Relaxed surfaces of CuPtHg2Pd2 (P3m1)

Miller indices refer to the conventional cell with roughly a = 4.5 Å, c = 5.5 Å. A slab's termination, or an adsorbate's site, needn't be the most stable one. Unless it was free, the lattice is the bulk crystal's, which may come from another functional.

A (0001) slab (6 Cu, 12 Hg, 12 Pd and 6 Pt atoms), relaxed in r2SCAN with the first 18 atoms held:
36
Lattice="4.4897 0 0 0 7.7764 0 0 0 31.0055" pbc="T T F"
Hg 0 2.592 11.772
Hg 2.245 6.48 11.772
Pd 0 0 12.715
Pd 2.245 3.888 12.715
Hg 2.245 1.296 13.666
Hg 0 5.184 13.666
Pd 0 2.592 14.646
Pd 2.245 6.48 14.646
Cu 0 0 15.534
Cu 2.245 3.888 15.534
Pt 2.245 1.296 16.363
Pt 0 5.184 16.363
Hg 0 2.592 17.347
Hg 2.245 6.48 17.347
Pd 0 0 18.29
Pd 2.245 3.888 18.29
Hg 2.245 1.296 19.241
Hg 0 5.184 19.241
Pd 0 7.761 7.698
Hg 2.245 1.49 7.888
Hg 0 5.066 7.955
Pd 0 2.576 9.097
Pd 2.245 6.509 9.068
Cu 2.245 3.901 9.945
Cu 0 7.765 10.141
Pt 2.245 1.323 10.732
Pt 0 5.16 10.736
Pd 0 2.551 20.31
Pd 2.245 6.512 20.284
Cu 2.245 3.908 20.862
Cu 0 7.746 21.214
Pt 2.245 1.32 21.917
Pt 0 5.143 21.94
Hg 2.245 6.607 23.042
Hg 0 2.373 23.151
Pd 2.245 3.908 23.279

A (0001) slab (3 Cu, 6 Hg, 6 Pd and 3 Pt atoms), relaxed in r2SCAN with the first 8 atoms held:
18
Lattice="4.4897 0 0 -2.2448 3.8882 0 0 0 30.0545" pbc="T T F"
Pd 0 0 11.764
Hg 2.245 1.296 12.715
Pd 0 2.592 13.695
Cu 0 0 14.583
Pt 2.245 1.296 15.412
Hg 0 2.592 16.396
Pd 0 0 17.339
Hg 2.245 1.296 18.29
Hg 2.245 1.296 7.057
Pd 0 2.592 8.182
Cu 0 0 9.03
Pt 2.245 1.296 9.81
Hg 0 2.592 10.848
Pd 0 2.592 19.326
Cu 0 0 19.948
Pt 2.245 1.296 21
Hg 0 2.592 22.167
Pd 0 0 22.397

A (10-12) slab (5 Cu, 10 Hg, 10 Pd and 5 Pt atoms), relaxed in r2SCAN with the first 6 atoms held:
30
Lattice="4.4897 0 0 0 9.5684 0 0 0 23.4576" pbc="T T F"
Pt 0 1.639 11.671
Hg 2.245 3.266 11.716
Pd 0 4.869 11.727
Hg 2.245 6.476 11.745
Cu 2.245 0.102 11.753
Pd 0 8.101 11.787
Hg 2.245 3.308 6.906
Hg 2.245 9.529 6.917
Pd 0 1.729 7.319
Pt 0 7.912 7.307
Pd 0 4.884 7.372
Cu 2.245 6.487 7.401
Pt 2.245 4.724 9.345
Pd 2.245 1.76 9.403
Hg 0 0.106 9.472
Cu 0 3.269 9.499
Hg 0 6.425 9.54
Pd 2.245 8.11 9.507
Hg 0 3.306 13.919
Cu 0 6.478 13.929
Hg 0 0.076 14.008
Pd 2.245 1.651 14.023
Pt 2.245 7.992 14.035
Pd 2.245 5.037 14.087
Cu 2.245 3.393 16.106
Pt 0 4.867 16.065
Pd 0 7.898 16.082
Pd 0 1.902 16.2
Hg 2.245 0.176 16.483
Hg 2.245 6.361 16.62

A (11-20) slab (5 Cu, 10 Hg, 10 Pd and 5 Pt atoms), relaxed in r2SCAN with the first 6 atoms held:
30
Lattice="5.5752 0 0 0 7.7764 0 0 0 23.2594" pbc="T T F"
Cu 0.024 0 11.63
Pd 2.781 0 11.63
Pt 0.853 2.592 11.63
Hg 3.732 2.592 11.63
Hg 1.837 5.184 11.63
Pd 4.712 5.184 11.63
Hg 1.716 4.962 6.844
Hg 3.482 2.344 6.86
Pd 2.437 7.598 7.223
Pt 0.639 2.414 7.29
Pd 4.566 4.91 7.308
Cu 5.333 7.656 7.337
Pd 2.639 3.762 9.319
Pt 0.785 6.237 9.28
Pd 4.464 1.278 9.352
Cu 5.477 3.758 9.443
Hg 3.637 6.391 9.376
Hg 1.627 1.138 9.453
Hg 1.627 1.138 13.807
Cu 5.477 3.758 13.816
Pd 4.464 1.278 13.908
Pd 2.639 3.762 13.94
Hg 3.637 6.391 13.884
Pt 0.785 6.237 13.98
Cu 5.333 7.656 15.923
Pt 0.639 2.414 15.969
Pd 4.566 4.91 15.951
Pd 2.437 7.598 16.036
Hg 3.482 2.344 16.399
Hg 1.716 4.962 16.415

A (10-11) slab (10 Cu, 20 Hg, 20 Pd and 10 Pt atoms), relaxed in r2SCAN with the first 30 atoms held:
60
Lattice="7.1582 0 0 -2.816 8.5264 0 0 0 30.226" pbc="T T F"
Pd 3.692 3.583 11.351
Pd 2.284 7.847 11.351
Hg 2.957 0.977 11.874
Hg 1.549 5.24 11.874
Pt 0.783 2.623 12.374
Pt -0.625 6.886 12.374
Cu 0.137 0.045 12.963
Cu -1.271 4.308 12.963
Pd 5.196 1.716 13.518
Pd 3.788 5.979 13.518
Hg 3.025 3.363 14.021
Hg 1.617 7.626 14.021
Pd 2.284 0.754 14.54
Pd 0.876 5.017 14.54
Hg 0.141 2.411 15.063
Hg -1.267 6.674 15.063
Pt 5.125 4.057 15.563
Pt 3.717 8.32 15.563
Cu 4.479 1.479 16.152
Cu 3.071 5.743 16.152
Pd 2.38 3.15 16.708
Pd 0.972 7.413 16.708
Hg 1.617 0.534 17.21
Hg 0.209 4.797 17.21
Pd -0.532 2.188 17.729
Pd -1.94 6.452 17.729
Hg 4.483 3.845 18.252
Hg 3.075 8.108 18.252
Pt 3.717 1.228 18.752
Pt 2.309 5.491 18.752
Hg 0.234 4.664 7.543
Hg 1.516 0.708 7.599
Pd 0.642 7.348 7.578
Pd -0.629 2.239 8.333
Pd -1.9 6.386 8.307
Hg 4.189 3.779 8.435
Hg 3.085 8.089 8.371
Pt 3.701 1.164 9.224
Pt 2.237 5.554 9.23
Cu 1.612 2.903 9.749
Cu 0.125 7.142 9.953
Pd 0.838 0.308 10.308
Pd -0.54 4.523 10.276
Hg 4.431 6.189 10.846
Hg 5.822 1.929 10.878
Cu 0.306 7.189 19.224
Cu 1.679 2.929 19.264
Pd -0.368 4.659 19.821
Pd 1.182 0.359 19.862
Hg 5.916 1.936 20.275
Hg 4.341 6.163 20.614
Pd 3.645 3.476 20.965
Pd 2.198 7.891 20.98
Pt -0.495 6.927 21.624
Pt 0.905 2.651 21.737
Hg 1.657 5.263 21.787
Hg 3.043 0.994 22.114
Cu 0.251 0.097 22.16
Cu -1.119 4.327 22.176
Pd 5.578 1.84 22.833

A (10-13) slab (7 Cu, 14 Hg, 14 Pd and 7 Pt atoms), relaxed in r2SCAN with the first 16 atoms held:
42
Lattice="4.4897 0 0 2.2448 12.9284 0 0 0 25.7179" pbc="T T F"
Pd 4.49 6.775 10.819
Cu 2.245 8.327 11.061
Pt 4.49 9.854 11.25
Hg 2.245 11.447 11.579
Pd 2.245 0.095 11.871
Hg 4.49 1.675 12.17
Pd 2.245 3.267 12.496
Cu 4.49 4.819 12.737
Pt 2.245 6.346 12.926
Hg 4.49 7.939 13.256
Pd 2.245 9.516 13.548
Hg 4.49 11.095 13.847
Pd 2.245 12.687 14.172
Cu 2.245 1.311 14.414
Pt 4.49 2.837 14.603
Hg 2.245 4.431 14.932
Hg 2.245 12.151 7.064
Pd 2.245 0.871 7.638
Cu 4.49 2.453 7.916
Hg 4.49 5.515 7.925
Pt 2.245 3.871 8.044
Pd 2.245 7.155 8.649
Hg 4.49 8.743 8.624
Pd 2.245 10.254 9.165
Cu 4.49 11.792 9.41
Pt 4.49 0.377 9.55
Hg 2.245 2.026 10.006
Pd 4.49 3.679 10.252
Hg 2.245 5.205 10.491
Pd 4.49 5.95 15.25
Hg 2.245 7.584 15.422
Pd 4.49 9.246 15.882
Cu 2.245 10.672 15.874
Pt 4.49 12.249 16.325
Pd 2.245 2.478 16.747
Hg 4.49 0.926 16.785
Pd 2.245 5.798 17.438
Hg 4.49 4.121 17.48
Cu 4.49 7.26 17.603
Pt 2.245 8.676 17.818
Pd 2.245 11.519 18.147
Hg 4.49 10.083 18.597
